Relaxed crystal structures

Li2RhO3 (C2/m), relaxed in r2SCAN:
{"group": "C2/m", "cell": {"a": 5.101, "b": 8.675, "c": 5.102, "beta": 109.84}, "sites": [["Rh", "4g", 0, 0.1638, 0], ["Li", "2b", 0, 0.5, 0], ["Li", "2c", 0, 0, 0.5], ["Li", "4h", 0, 0.6607, 0.5], ["O", "4i", 0.2379, 0, 0.2449], ["O", "8j", 0.2502, 0.3261, 0.2312]]}

CuRh2O4 (I41/amd), relaxed in r2SCAN:
{"group": "I4_1/amd", "origin": 2, "cell": {"a": 6.155, "c": 8.045}, "sites": [["Cu", "4a", 0, 0.75, 0.125], ["Rh", "8d", 0, 0, 0.5], ["O", "16h", 0, 0.0326, 0.2474]]}

RhVO4 (Cmmm), relaxed in r2SCAN:
{"group": "Cmmm", "cell": {"a": 6.364, "b": 6.406, "c": 2.951}, "sites": [["V", "2a", 0, 0, 0], ["Rh", "2c", 0.5, 0, 0.5], ["O", "4g", 0.2938, 0, 0], ["O", "4j", 0, 0.1902, 0.5]]}

RhV2O6 (P42/mnm), relaxed in r2SCAN:
{"group": "P4_2/mnm", "cell": {"a": 4.576, "c": 8.554}, "sites": [["Rh", "2a", 0, 0, 0], ["V", "4e", 0, 0, 0.3287], ["O", "4f", 0.3116, 0.3116, 0], ["O", "8j", 0.2951, 0.2951, 0.3222]]}

LiRhVO4 (Imma), relaxed in r2SCAN:
{"group": "Imma", "cell": {"a": 6.121, "b": 5.817, "c": 8.006}, "sites": [["Li", "4e", 0, 0.25, 0.1161], ["V", "4b", 0, 0, 0.5], ["Rh", "4d", 0.25, 0.25, 0.75], ["O", "8h", 0, 0.9811, 0.2603], ["O", "8i", 0.2838, 0.25, 1.0049]]}

RhVO4H (P2/m), relaxed in r2SCAN:
{"group": "P2/m", "cell": {"a": 4.845, "b": 2.945, "c": 4.339, "beta": 92.31}, "sites": [["V", "1a", 0, 0, 0], ["Rh", "1h", 0.5, 0.5, 0.5], ["H", "1d", 0.5, 0, 0], ["O", "2m", 0.3515, 0, 0.7703], ["O", "2n", 0.1518, 0.5, 0.2335]]}

RhV2O5F (Pmn21), relaxed in r2SCAN:
{"group": "Pmn2_1", "cell": {"a": 8.98, "b": 4.544, "c": 4.539}, "sites": [["Rh", "2a", 0, 0.7353, 0], ["V", "4b", 0.3249, 0.7457, 0.0483], ["F", "2a", 0, 0.0632, 0.3166], ["O", "2a", 0, 0.4334, 0.6997], ["O", "4b", 0.329, 0.0501, 0.3007], ["O", "4b", 0.329, 0.4559, 0.7127]]}

LiRhV2O6 (Pnnm), relaxed in r2SCAN:
{"group": "Pnnm", "cell": {"a": 4.687, "b": 4.738, "c": 8.451}, "sites": [["Rh", "2a", 0, 0, 0], ["V", "4e", 0, 0, 0.3248], ["Li", "2d", 0.5, 0, 0], ["O", "4g", 0.2919, 0.3294, 0], ["O", "8h", 0.2643, 0.3177, 0.3251]]}
